Relaxed point defects in Hg3BeSe4 (P-43m)

Each is one defect in a periodic cell, named by the atoms that it adds and removes. Nearby atoms may have rearranged, and its site needn't be the most stable one. Unless it was free, the lattice is the bulk crystal's, which may come from another functional.

Hg in place of one Se atom (Be6Hg19Se23, charge +1, atomic moments summing to 0.6 μB), loosely relaxed in r2SCAN+rVV10:
48
Lattice="-5.8807 -5.8807 5.8807 -5.8807 5.8807 5.8807 -5.8807 0 -11.7614" pbc="T T T"
Se -7.226 1.315 -7.294
Se -10.316 -1.476 -6.954
Be -5.814 0.123 -6.007
Be -11.715 -0.049 -5.898
Hg -8.916 2.862 -5.863
Hg -8.655 -3.178 -5.238
Hg -10.85 -4.737 -4.621
Se -7.007 -1.197 -4.629
Se -4.606 1.415 -4.632
Se -10.466 1.249 -4.53
Hg -3.049 -0.012 -3.075
Hg -5.741 -2.84 -2.951
Hg -8.671 0.024 -3.002
Hg -14.657 0.04 -2.918
Hg -11.743 2.954 -2.94
Hg -11.99 -2.615 -2.697
Se -10.392 4.716 -1.481
Se -4.504 -1.273 -1.263
Se -10.307 -1.23 -1.296
Se -13.076 1.37 -1.285
Se -7.145 1.359 -1.315
Be -11.718 0.059 -0.07
Hg -8.874 2.976 -0.097
Be -5.867 0.031 0.005
Hg -8.739 -2.937 0.055
Se -13.081 -1.296 1.177
Se -7.133 -1.291 1.33
Se -10.44 1.348 1.278
Se -7.227 4.558 1.266
Se -4.576 1.281 1.369
Hg -11.775 -2.841 2.934
Hg -8.806 0.024 2.906
Hg -14.43 0.057 2.945
Hg -5.915 2.965 2.917
Hg -5.761 -2.825 3.006
Hg -3.074 -0.17 2.996
Se -7.258 -4.583 4.448
Se -10.418 -1.278 4.571
Se -7.137 1.269 4.569
Se -12.944 1.404 4.595
Se -4.613 4.589 4.589
Be -6.289 5.608 5.633
Hg -8.897 -3.053 5.832
Be -11.763 -0.014 5.895
Hg -8.909 2.75 5.86
Se -7.231 -1.346 7.12
Se -7.332 4.457 7.178
Se -10.513 1.254 7.268

Hg in place of one Se atom (Be6Hg19Se23, charge -1, atomic moments summing to 0.6 μB), relaxed in r2SCAN+rVV10:
48
Lattice="-5.8807 -5.8807 5.8807 -5.8807 5.8807 5.8807 -5.8807 0 -11.7614" pbc="T T T"
Se -7.321 1.293 -7.212
Se -10.321 -1.481 -6.988
Be -5.916 0.045 -5.99
Be -11.74 -0.116 -5.837
Hg -8.798 3.02 -5.789
Hg -8.58 -3.198 -5.477
Hg -11.092 -4.568 -5.02
Se -4.731 1.459 -4.667
Se -10.473 1.307 -4.576
Se -12.853 -1.512 -4.457
Se -7.023 -1.252 -4.528
Hg -8.916 -4.879 -3.155
Hg -3.218 -0.095 -3.243
Hg -14.579 -0.179 -2.967
Hg -8.789 0 -3.011
Hg -11.634 3.053 -2.91
Hg -11.253 -3.175 -2.53
Se -10.35 4.848 -1.497
Se -13.013 1.312 -1.387
Se -7.173 1.336 -1.33
Se -4.501 -1.304 -1.243
Se -10.307 -1.16 -1.137
Hg -8.908 3.036 -0.191
Be -5.851 0.036 -0.018
Be -11.796 0.05 0.024
Hg -8.686 -2.92 0.155
Se -4.507 1.276 1.294
Se -10.458 1.395 1.288
Se -7.212 4.473 1.321
Se -7.071 -1.248 1.395
Se -13.227 -1.064 1.39
Hg -11.902 -2.759 2.925
Hg -8.887 0 2.901
Hg -5.857 2.809 2.941
Hg -5.77 -2.942 3.044
Hg -3.009 -0.179 2.953
Hg -11.686 2.92 3.081
Se -7.48 -4.612 4.24
Se -4.659 4.543 4.518
Se -10.419 -1.325 4.625
Se -7.156 1.172 4.6
Se -12.987 1.286 4.726
Be -6.331 5.706 5.443
Hg -8.702 -2.941 5.922
Hg -8.845 2.735 5.938
Be -11.748 -0.076 5.969
Se -7.265 4.502 7.088
Se -10.448 1.192 7.302

Hg in place of one Se atom (Be6Hg19Se23, charge -3, atomic moments summing to 0.6 μB), relaxed in r2SCAN+rVV10:
48
Lattice="-5.8807 -5.8807 5.8807 -5.8807 5.8807 5.8807 -5.8807 0 -11.7614" pbc="T T T"
Se -7.327 1.318 -7.175
Se -10.347 -1.38 -7.038
Be -5.93 0.056 -5.965
Be -11.766 -0.079 -5.87
Hg -8.828 3.01 -5.803
Hg -8.68 -3.166 -5.386
Hg -11.044 -4.596 -5.032
Se -4.632 1.398 -4.728
Se -10.494 1.303 -4.578
Se -12.8 -1.524 -4.475
Se -7.015 -1.204 -4.495
Hg -3.204 -0.153 -3.212
Hg -14.507 -0.208 -2.97
Hg -8.822 -0.02 -2.981
Hg -11.663 3.027 -2.896
Hg -5.831 -2.915 -2.807
Hg -11.052 -3.347 -2.518
Se -13.034 1.328 -1.376
Se -10.386 4.803 -1.444
Se -7.159 1.337 -1.316
Se -4.51 -1.306 -1.2
Se -10.384 -1.123 -1.138
Hg -8.948 2.985 -0.213
Be -11.828 0.099 0.015
Be -5.851 0.074 -0.008
Hg -8.695 -2.816 0.09
Se -4.483 1.314 1.255
Se -10.491 1.394 1.318
Se -7.218 4.451 1.283
Se -7.066 -1.197 1.397
Se -13.217 -1.092 1.372
Hg -14.746 0.838 2.693
Hg -11.853 -2.841 2.828
Hg -8.912 -0.016 2.913
Hg -5.821 2.823 2.916
Hg -2.988 -0.111 2.963
Hg -5.758 -2.924 3.058
Se -7.484 -4.631 4.249
Se -4.671 4.547 4.5
Se -10.457 -1.33 4.62
Se -7.19 1.22 4.575
Se -12.985 1.321 4.735
Be -6.331 5.715 5.468
Hg -8.665 -2.872 5.89
Be -11.761 -0.056 5.961
Hg -8.862 2.713 6.022
Se -7.287 4.506 7.088
Se -10.464 1.148 7.339

Be in place of one Se atom (Be7Hg18Se23, charge +2), loosely relaxed in r2SCAN+rVV10:
48
Lattice="-5.8807 -5.8807 5.8807 -5.8807 5.8807 5.8807 -5.8807 0 -11.7614" pbc="T T T"
Se -6.92 -1.036 -10.248
Be -5.901 0.03 -8.586
Se -7.143 1.363 -7.313
Se -10.461 -1.442 -7.095
Hg -8.494 -2.755 -5.967
Be -5.896 0.083 -5.915
Be -11.734 -0.033 -5.843
Hg -8.963 3.205 -5.575
Se -4.661 1.506 -4.659
Se -10.336 1.256 -4.596
Se -12.853 -1.464 -4.513
Se -7.066 -1.225 -4.473
Hg -11.162 -3.185 -3.256
Hg -3.154 0.056 -3.146
Hg -5.9 -2.971 -2.756
Hg -8.841 -0.113 -2.809
Hg -11.484 2.794 -2.797
Se -13.115 1.275 -1.376
Se -7.068 1.286 -1.406
Se -10.372 4.8 -1.435
Se -10.519 -1.365 -1.278
Se -4.47 -1.274 -1.262
Hg -8.659 -2.941 -0.104
Be -11.803 0.027 -0.032
Be -5.838 0.036 0.011
Hg -8.592 2.698 0.16
Se -7.147 -1.264 1.299
Se -10.516 1.385 1.271
Se -4.558 1.369 1.299
Se -7.25 4.622 1.283
Se -13.222 -1.004 1.415
Hg -15.125 0.8 2.222
Hg -5.891 -2.948 2.889
Hg -11.764 -2.75 2.918
Hg -8.855 0.004 2.862
Hg -5.88 3.011 2.894
Hg -3.165 0.005 3.01
Se -7.307 -4.562 4.441
Se -13.159 1.171 4.472
Se -10.413 -1.25 4.596
Se -7.097 1.278 4.558
Be -6.227 5.682 5.512
Hg -8.953 2.692 5.638
Be -11.794 0.042 5.84
Hg -8.769 -2.893 5.889
Se -10.465 1.247 7.219
Hg -8.732 -0.131 8.656
Se -10.459 -1.213 10.412

Be in place of one Se atom (Be7Hg18Se23, charge -2), loosely relaxed in r2SCAN+rVV10:
48
Lattice="-5.8807 -5.8807 5.8807 -5.8807 5.8807 5.8807 -5.8807 0 -11.7614" pbc="T T T"
Se -6.72 -0.8 -10.404
Hg -8.733 0.06 -8.553
Se -10.309 -1.343 -6.963
Se -7.129 1.376 -6.985
Hg -9.721 -4.341 -5.899
Be -6.006 -0.067 -5.696
Hg -8.757 3.001 -5.714
Se -7.413 -1.473 -4.714
Se -4.63 1.334 -4.527
Se -10.519 1.41 -4.501
Be -11.128 -5.101 -4.174
Hg -11.398 -3.096 -3.161
Hg -2.929 -0.02 -3.079
Hg -6.078 -2.848 -3.005
Hg -8.818 -0.131 -3.014
Hg -14.419 0.083 -2.943
Hg -11.573 3.108 -2.773
Se -4.538 -1.291 -1.351
Se -7.121 1.288 -1.373
Se -10.54 -1.211 -1.314
Se -13.109 1.5 -1.145
Se -10.376 4.66 -1.063
Hg -8.928 -2.946 -0.146
Hg -8.891 2.734 -0.073
Be -5.843 0.025 -0.022
Be -11.812 0.048 0.056
Se -7.211 -1.259 1.218
Se -7.206 4.522 1.198
Se -4.405 1.19 1.284
Se -13.089 -1.181 1.433
Se -10.486 1.275 1.429
Hg -5.724 2.974 2.681
Hg -14.997 0.495 2.827
Hg -11.729 -2.794 2.949
Hg -5.756 -2.58 2.955
Hg -8.77 -0.036 2.987
Se -7.169 -4.495 4.306
Se -7.069 1.439 4.476
Se -13.033 1.317 4.618
Se -10.376 -1.283 4.688
Hg -9.063 2.642 5.593
Be -5.85 0.095 5.838
Hg -8.64 -2.982 5.928
Be -11.738 0.055 5.951
Se -7.117 -1.198 7.105
Se -10.473 1.34 7.338
Se -10.323 -1.382 10.252
Be -11.666 0.062 11.286

Be in place of one Se atom (Be7Hg18Se23, charge -4), relaxed in r2SCAN+rVV10:
48
Lattice="-5.8807 -5.8807 5.8807 -5.8807 5.8807 5.8807 -5.8807 0 -11.7614" pbc="T T T"
Hg -8.73 0.019 -8.743
Se -7.106 1.329 -7.174
Se -10.395 4.527 -7.171
Be -5.936 -0.034 -5.843
Hg -8.643 2.929 -5.785
Hg -9.129 -3.247 -5.563
Be -10.765 -4.62 -4.812
Se -7.229 -1.338 -4.603
Se -4.597 1.31 -4.605
Se -10.469 1.368 -4.605
Se -13.068 4.533 -4.565
Hg -11.298 -3.087 -3.231
Hg -8.879 -0.104 -2.99
Hg -6.037 -2.946 -2.879
Hg -2.935 0.111 -2.931
Hg -14.587 0.043 -2.825
Hg -11.629 2.988 -2.837
Se -10.457 -1.291 -1.264
Se -4.59 -1.326 -1.318
Se -7.19 1.299 -1.347
Se -12.959 1.354 -1.247
Se -10.398 4.601 -1.18
Hg -8.785 -3.019 -0.147
Be -5.888 -0.009 -0.053
Be -11.72 -0.002 0.025
Hg -8.846 2.867 0.028
Se -4.501 1.242 1.224
Se -7.193 -1.312 1.27
Se -7.194 4.547 1.315
Se -13.015 -1.231 1.396
Se -10.473 1.29 1.396
Hg -15.239 0.214 2.496
Hg -5.68 2.966 2.848
Hg -11.718 -2.904 2.926
Hg -5.782 -2.827 3.016
Hg -8.789 -0.031 2.964
Se -13.132 1.13 4.499
Se -7.255 1.495 4.482
Se -7.14 -4.604 4.578
Se -10.411 -1.316 4.64
Se -4.611 -1.124 4.584
Be -5.995 0.177 5.764
Be -5.935 5.738 5.807
Be -11.812 -0.002 5.891
Hg -8.672 -2.914 5.98
Hg -8.923 2.917 6.061
Se -7.173 -1.129 7.154
Se -10.541 1.24 7.298

Be in place of one Se atom (Be7Hg18Se23, charge +1, atomic moments summing to 0.7 μB), loosely relaxed in r2SCAN+rVV10:
48
Lattice="-5.8807 -5.8807 5.8807 -5.8807 5.8807 5.8807 -5.8807 0 -11.7614" pbc="T T T"
Se -6.927 -1.001 -10.234
Be -5.897 0.169 -8.625
Se -7.257 1.299 -7.184
Se -10.437 -1.467 -7.044
Be -11.737 -0.033 -5.855
Be -5.882 0.047 -5.916
Hg -8.714 -3.017 -5.681
Hg -8.878 3.15 -5.63
Se -4.635 1.465 -4.657
Se -10.352 1.276 -4.602
Se -12.906 -1.397 -4.51
Se -7.063 -1.271 -4.528
Hg -11.355 -3.271 -3.245
Hg -3.129 0.045 -3.11
Hg -14.574 -0.029 -3.016
Hg -8.813 -0.133 -2.87
Hg -5.94 -2.927 -2.775
Hg -11.437 2.853 -2.79
Se -10.343 4.9 -1.505
Se -13.039 1.342 -1.364
Se -7.051 1.278 -1.421
Se -10.508 -1.375 -1.337
Se -4.458 -1.282 -1.237
Hg -8.697 -2.957 -0.158
Be -11.757 0.007 -0.074
Be -5.835 0.04 0.017
Hg -8.585 2.67 0.157
Se -7.164 -1.266 1.272
Se -10.513 1.379 1.268
Se -4.553 1.368 1.311
Se -7.252 4.615 1.268
Se -13.154 -1.052 1.374
Hg -15.064 0.878 2.088
Hg -5.864 -2.882 2.891
Hg -11.763 -2.759 2.871
Hg -8.863 0 2.864
Hg -5.854 3.052 2.898
Hg -3.189 -0.03 3.029
Se -7.286 -4.541 4.439
Se -13.138 1.168 4.452
Se -7.09 1.291 4.535
Se -10.415 -1.263 4.597
Be -6.229 5.698 5.527
Hg -8.96 2.658 5.655
Be -11.79 0.046 5.831
Hg -8.752 -2.881 5.905
Se -10.485 1.243 7.241
Se -10.449 -1.201 10.442

Be in place of one Se atom (Be7Hg18Se23, charge -1, atomic moments summing to 0.7 μB), relaxed in r2SCAN+rVV10:
48
Lattice="-5.8807 -5.8807 5.8807 -5.8807 5.8807 5.8807 -5.8807 0 -11.7614" pbc="T T T"
Se -6.714 -0.75 -10.407
Hg -8.783 0.098 -8.547
Se -10.273 -1.395 -6.976
Se -7.14 1.431 -7.022
Hg -9.739 -4.297 -5.944
Be -11.703 -0.009 -5.885
Be -6.007 -0.018 -5.726
Hg -8.829 3.009 -5.731
Se -7.396 -1.452 -4.747
Se -12.875 -1.404 -4.592
Se -10.519 1.37 -4.493
Se -4.677 1.383 -4.512
Be -11.11 -5.101 -4.21
Hg -2.958 -0.007 -3.113
Hg -11.233 -3.147 -2.954
Hg -6.043 -2.796 -3.014
Hg -8.766 -0.115 -3.009
Hg -14.374 -0.029 -3.005
Hg -11.608 3.093 -2.821
Se -7.117 1.309 -1.373
Se -4.514 -1.286 -1.348
Se -10.487 -1.195 -1.261
Se -13.143 1.486 -1.216
Se -10.403 4.679 -1.123
Hg -8.885 2.773 -0.079
Hg -8.881 -2.943 -0.032
Be -5.838 0.028 -0.027
Be -11.865 0.08 0.034
Se -7.184 -1.242 1.247
Se -7.214 4.52 1.207
Se -4.422 1.203 1.286
Se -13.211 -1.101 1.423
Se -10.509 1.308 1.391
Hg -5.783 2.929 2.722
Hg -11.813 -2.716 2.941
Hg -5.738 -2.619 2.933
Hg -14.996 0.557 2.949
Hg -8.8 -0.001 2.958
Se -7.172 -4.499 4.278
Se -7.068 1.358 4.531
Se -13.006 1.357 4.629
Se -10.376 -1.286 4.671
Hg -9.065 2.629 5.585
Hg -8.667 -3.002 5.889
Be -11.729 0.034 5.949
Se -10.437 1.289 7.34
Se -10.339 -1.38 10.227
Be -11.686 0.044 11.259

One Be vacancy (Be11Hg36Se48, charge -2), relaxed in r2SCAN+rVV10:
95
Lattice="5.8807 11.7614 5.8807 5.8807 5.8807 -11.7614 -5.8807 11.7614 -5.8807" pbc="T T T"
Se 1.22 18.849 -16.399
Hg 2.893 11.892 -14.735
Se 1.316 16.318 -13.102
Hg 2.905 14.652 -11.835
Be -0.005 17.559 -11.78
Hg 2.942 20.517 -11.763
Se 4.576 10.386 -10.468
Se 1.282 13.033 -10.463
Se 7.159 13.036 -10.474
Se 4.561 16.265 -10.468
Se 1.274 18.904 -10.466
Se 7.15 18.908 -10.478
Se 4.558 22.179 -10.451
Se 7.141 24.845 -10.494
Se -1.331 16.299 -10.446
Hg 6.086 8.804 -8.865
Hg 2.966 11.742 -8.878
Hg 2.951 17.65 -8.857
Hg -0.079 14.641 -8.795
Hg 5.932 14.718 -8.783
Hg 8.84 17.829 -8.778
Hg 5.876 20.574 -8.803
Hg 2.936 23.538 -8.805
Hg 5.721 26.495 -8.825
Se 4.634 7.125 -7.231
Se 1.338 10.42 -7.198
Se 7.22 10.454 -7.168
Se -1.324 12.992 -7.17
Se 4.601 13.004 -7.194
Se 1.325 16.285 -7.22
Se 7.246 16.303 -7.168
Se -1.286 18.876 -7.198
Se 4.606 18.874 -7.187
Se 1.316 22.159 -7.18
Se 7.22 22.193 -7.194
Se 4.603 24.756 -7.155
Hg 2.968 8.703 -5.978
Hg 8.877 20.478 -6.039
Be -0.014 11.68 -5.884
Be 5.848 11.673 -5.864
Hg 2.947 14.634 -5.917
Be 0.016 17.552 -5.908
Be 5.915 17.556 -5.876
Hg 2.971 20.52 -5.887
Be 5.904 23.438 -5.864
Hg 2.928 26.343 -5.802
Hg -2.98 14.599 -5.745
Hg 8.838 14.654 -5.703
Se 1.285 7.156 -4.588
Se -1.362 10.435 -4.601
Se 4.517 10.404 -4.582
Se 1.278 13.028 -4.594
Se 7.125 12.997 -4.556
Se -1.328 16.323 -4.585
Se 4.558 16.287 -4.584
Se 10.476 16.328 -4.626
Se 1.292 18.886 -4.609
Se 7.213 18.881 -4.603
Se 4.585 22.165 -4.571
Hg -0.062 8.841 -2.983
Hg -2.972 11.952 -2.988
Hg -0.019 14.7 -2.957
Hg 8.863 17.498 -2.97
Hg 5.959 20.53 -2.972
Hg 2.876 5.855 -2.921
Hg 5.85 8.811 -2.945
Hg 2.899 11.769 -2.933
Hg 5.865 14.701 -2.91
Hg 2.944 17.659 -2.944
Hg 0.134 20.605 -2.928
Hg 2.882 23.381 -2.916
Se 1.301 4.5 -1.302
Se -1.272 7.139 -1.305
Se 1.321 10.38 -1.298
Se -1.262 13.011 -1.289
Se 4.595 12.99 -1.301
Se 1.319 16.296 -1.311
Se 7.217 16.276 -1.27
Se -1.262 18.938 -1.277
Se 4.643 18.87 -1.316
Se 1.279 22.205 -1.26
Hg 2.94 20.545 -0.203
Be 0.006 5.772 0.001
Hg 3.004 8.771 0.038
Be 0.01 11.648 0.006
Be 5.892 11.676 0.032
Hg 2.954 14.638 -0.027
Be 0.006 17.584 0.007
Be 5.908 17.56 0.018
Se 4.561 10.435 1.344
Se 7.127 13.014 1.346
Se 4.53 16.331 1.296
Hg 2.967 6.009 2.957
Hg 5.652 14.674 2.989
Se 4.666 12.942 4.636
